Relaxed structures: P63/mmc MoSe2(0001) on Pnma SnS(100)

7 cells of MoSe2(0001) on 4 of SnS(100), with [1-540] along [001]; the film is strained by +4.5% and +1.1% in the plane and −1.2% along its normal. The learned potential PET-MAD placed the film on the substrate, for up to three pairs of terminations. DFT then relaxed up to 6 Å on each side of the interface, with the rest of the substrate held and the rest of the film rigid, and the same atoms of each slab alone.

The interface (28 Mo, 32 S, 56 Se and 32 Sn atoms), relaxed in r2SCAN+rVV10:
148
Lattice="0 8.8518 0 -7.9245 -4.4259 0 0 0 60.48" pbc="T T F"
Sn -4.958 -0.457 7.43
Sn -0.996 -0.458 7.43
Sn -4.958 3.968 7.43
Sn -0.996 3.968 7.43
S -6.939 -2.191 7.794
S -6.939 2.235 7.794
S -2.977 2.235 7.794
S -2.977 6.661 7.794
S -4.96 0.009 9.995
S -0.998 0.009 9.995
S -4.96 4.435 9.995
S -0.998 4.435 9.995
Sn -6.944 -2.687 10.343
Sn -6.944 1.739 10.343
Sn -2.982 1.739 10.343
Sn -2.982 6.165 10.343
Sn -4.953 -1.656 13.041
Sn -4.953 2.77 13.041
Sn -0.991 2.769 13.041
Sn -0.991 7.195 13.041
S -6.934 0.069 13.387
S -2.972 0.069 13.387
S -6.934 4.495 13.387
S -2.972 4.495 13.387
S -4.953 -2.144 15.631
S -4.953 2.282 15.631
S -0.991 2.282 15.631
S -0.991 6.708 15.631
Sn -6.934 -3.869 15.977
Sn -6.934 0.557 15.977
Sn -2.972 0.557 15.977
Sn -2.972 4.983 15.977
Sn -4.953 -0.557 18.623
Sn -4.953 3.869 18.623
Sn -0.991 3.869 18.623
Sn -0.991 8.295 18.623
S -6.934 -2.282 18.969
S -6.934 2.144 18.969
S -2.972 2.144 18.969
S -2.972 6.569 18.969
S -4.953 -0.069 21.213
S -0.991 -0.069 21.213
S -4.953 4.356 21.213
S -0.991 4.356 21.213
Sn -6.934 -2.769 21.559
Sn -6.934 1.656 21.559
Sn -2.972 1.656 21.559
Sn -2.972 6.082 21.559
Sn -4.944 -1.688 24.242
Sn -0.978 7.168 24.245
Sn -4.942 2.736 24.258
Sn -0.983 2.733 24.252
S -6.925 0.047 24.583
S -2.961 0.05 24.573
S -6.919 4.475 24.588
S -2.96 4.471 24.598
S -4.938 -2.148 26.822
S -4.944 2.257 26.834
S -0.983 2.256 26.829
S -0.975 6.702 26.824
Sn -6.931 0.51 27.144
Sn -2.97 0.502 27.138
Sn -6.911 4.954 27.15
Sn -2.949 4.962 27.154
Se -6.621 -2.324 30.338
Se -3.218 -1.7 30.329
Se -5.474 0.835 30.344
Se -2.087 1.475 30.349
Se -7.75 3.36 30.336
Se -4.364 3.998 30.339
Se -0.959 4.628 30.336
Mo -5.098 -1.075 31.963
Mo -1.707 -0.442 31.963
Mo -7.365 1.454 31.965
Mo -3.971 2.093 31.972
Mo -0.573 2.726 31.971
Mo -6.241 4.619 31.967
Mo -2.84 5.249 31.966
Se -6.615 -2.324 33.593
Se -3.219 -1.695 33.59
Se -5.482 0.832 33.593
Se -2.086 1.466 33.594
Se -7.751 3.361 33.592
Se -4.357 4 33.595
Se -0.957 4.631 33.594
Se -5.087 -1.083 36.799
Se -1.691 -0.451 36.799
Se -7.351 1.446 36.799
Se -3.955 2.078 36.799
Se -0.559 2.71 36.799
Se -6.219 4.607 36.799
Se -2.823 5.239 36.799
Mo -6.601 -2.34 38.43
Mo -3.205 -1.707 38.43
Mo -5.469 0.822 38.43
Mo -2.073 1.454 38.43
Mo -7.734 3.351 38.43
Mo -4.337 3.983 38.43
Mo -0.941 4.615 38.43
Se -5.088 -1.083 40.062
Se -1.692 -0.451 40.062
Se -7.352 1.446 40.062
Se -3.956 2.078 40.062
Se -0.56 2.71 40.062
Se -6.22 4.607 40.062
Se -2.824 5.239 40.062
Se -6.604 -2.336 43.276
Se -3.207 -1.704 43.276
Se -5.471 0.826 43.276
Se -2.075 1.458 43.276
Se -7.736 3.355 43.276
Se -4.339 3.987 43.276
Se -0.943 4.619 43.276
Mo -5.09 -1.08 44.907
Mo -1.694 -0.447 44.907
Mo -7.354 1.45 44.907
Mo -3.958 2.082 44.907
Mo -0.562 2.714 44.907
Mo -6.222 4.611 44.907
Mo -2.826 5.243 44.907
Se -6.604 -2.336 46.537
Se -3.208 -1.703 46.537
Se -5.473 0.826 46.537
Se -2.076 1.458 46.537
Se -7.737 3.355 46.537
Se -4.34 3.987 46.537
Se -0.944 4.619 46.537
Se -5.075 -1.101 49.769
Se -1.679 -0.468 49.769
Se -7.339 1.429 49.769
Se -3.943 2.061 49.769
Se -0.547 2.693 49.769
Se -6.207 4.59 49.769
Se -2.811 5.222 49.769
Mo -6.589 -2.356 51.389
Mo -3.192 -1.724 51.389
Mo -5.457 0.805 51.389
Mo -2.06 1.437 51.389
Mo -7.721 3.334 51.389
Mo -4.324 3.966 51.389
Mo -0.928 4.599 51.389
Se -5.072 -1.102 53.016
Se -1.676 -0.47 53.016
Se -7.337 1.427 53.016
Se -3.94 2.059 53.016
Se -0.544 2.691 53.016
Se -6.205 4.588 53.016
Se -2.808 5.22 53.016

The strained slab of P63/mmc MoSe2(0001) alone (28 Mo and 56 Se atoms), relaxed in r2SCAN+rVV10:
84
Lattice="0 8.8518 0 -7.9245 -4.4259 0 0 0 35.84" pbc="T T F"
Se -6.596 -2.303 6.575
Se -3.2 -1.671 6.575
Se -5.464 0.858 6.575
Se -2.068 1.49 6.575
Se -7.728 3.387 6.575
Se -4.332 4.019 6.575
Se -0.936 4.652 6.575
Mo -5.081 -1.049 8.2
Mo -1.685 -0.417 8.2
Mo -7.346 1.48 8.2
Mo -3.95 2.112 8.2
Mo -0.553 2.744 8.2
Mo -6.214 4.641 8.2
Mo -2.817 5.274 8.2
Se -6.596 -2.303 9.826
Se -3.2 -1.671 9.826
Se -5.464 0.858 9.826
Se -2.068 1.49 9.826
Se -7.728 3.387 9.826
Se -4.332 4.019 9.826
Se -0.935 4.652 9.826
Se -5.065 -1.072 13.052
Se -1.668 -0.44 13.052
Se -7.329 1.457 13.052
Se -3.933 2.09 13.052
Se -0.536 2.722 13.052
Se -6.197 4.619 13.052
Se -2.8 5.251 13.052
Mo -6.579 -2.328 14.684
Mo -3.183 -1.696 14.684
Mo -5.447 0.833 14.684
Mo -2.05 1.466 14.684
Mo -7.711 3.362 14.684
Mo -4.315 3.995 14.684
Mo -0.918 4.627 14.684
Se -5.065 -1.072 16.315
Se -1.669 -0.44 16.315
Se -7.33 1.457 16.315
Se -3.933 2.089 16.315
Se -0.537 2.722 16.315
Se -6.197 4.619 16.315
Se -2.801 5.251 16.315
Se -6.581 -2.324 19.529
Se -3.185 -1.692 19.529
Se -5.449 0.837 19.529
Se -2.053 1.469 19.529
Se -7.713 3.366 19.529
Se -4.317 3.998 19.529
Se -0.92 4.631 19.529
Mo -5.067 -1.068 21.16
Mo -1.671 -0.436 21.16
Mo -7.331 1.461 21.16
Mo -3.935 2.093 21.16
Mo -0.539 2.726 21.16
Mo -6.199 4.622 21.16
Mo -2.803 5.255 21.16
Se -6.582 -2.324 22.791
Se -3.186 -1.692 22.791
Se -5.45 0.837 22.791
Se -2.054 1.47 22.791
Se -7.714 3.366 22.791
Se -4.318 3.999 22.791
Se -0.921 4.631 22.791
Se -5.052 -1.089 26.022
Se -1.656 -0.457 26.022
Se -7.316 1.44 26.022
Se -3.92 2.072 26.022
Se -0.524 2.705 26.022
Se -6.184 4.602 26.022
Se -2.788 5.234 26.022
Mo -6.566 -2.345 27.643
Mo -3.17 -1.712 27.643
Mo -5.434 0.817 27.643
Mo -2.038 1.449 27.643
Mo -7.698 3.346 27.643
Mo -4.302 3.978 27.643
Mo -0.905 4.61 27.643
Se -5.05 -1.091 29.269
Se -1.654 -0.458 29.269
Se -7.314 1.438 29.269
Se -3.918 2.071 29.269
Se -0.521 2.703 29.269
Se -6.182 4.6 29.269
Se -2.786 5.232 29.269
